Relaxed crystal structures

LiBe2BO4 (Pmn21), relaxed in PBE:
{"group": "Pmn2_1", "cell": {"a": 5.639, "b": 4.619, "c": 4.406}, "sites": [["B", "2a", 0, 0.8132, 0], ["Li", "2a", 0, 0.1643, 0.4864], ["Be", "4b", 0.2498, 0.3305, -0.0014], ["O", "4b", 0.2104, 0.6638, 0.8713], ["O", "2a", 0, 0.1321, 0.9257], ["O", "2a", 0, 0.7797, 0.3385]]}

LiB3O5 (P21), relaxed in PBE:
{"group": "P2_1", "cell": {"a": 4.909, "b": 4.256, "c": 6.849, "beta": 109.93}, "sites": [["B", "2a", 0.378, 0.01, 0.0019], ["B", "2a", 0.5276, -0.0331, 0.3969], ["B", "2a", 0.1358, -0.0342, 0.6075], ["Li", "2a", 0.9625, 0.9877, 0.1681], ["O", "2a", 0.3727, 0.3476, 0.0044], ["O", "2a", 0.6034, 0.3143, 0.4496], ["O", "2a", 0.1487, 0.3149, 0.5525], ["O", "2a", 0.3359, 0.9062, 0.2004], ["O", "2a", 0.1306, 0.909, 0.8053]]}

LiBe2BO4 (Pc), relaxed in PBE:
{"group": "Pn", "cell": {"a": 5.437, "b": 4.774, "c": 4.415, "beta": 90.14}, "sites": [["B", "2a", 0, 0.8354, 0], ["Be", "2a", 0.2498, 0.3187, -0.0029], ["Li", "2a", 0.7529, 0.3361, 0.9886], ["Be", "2a", 0.5008, 0.8489, -0.0019], ["O", "2a", 0.9793, 0.8438, 0.3359], ["O", "2a", 0.2683, 0.2887, 0.3703], ["O", "2a", 0.2312, 0.6632, 0.9222], ["O", "2a", 0.0227, 0.123, 0.8711]]}
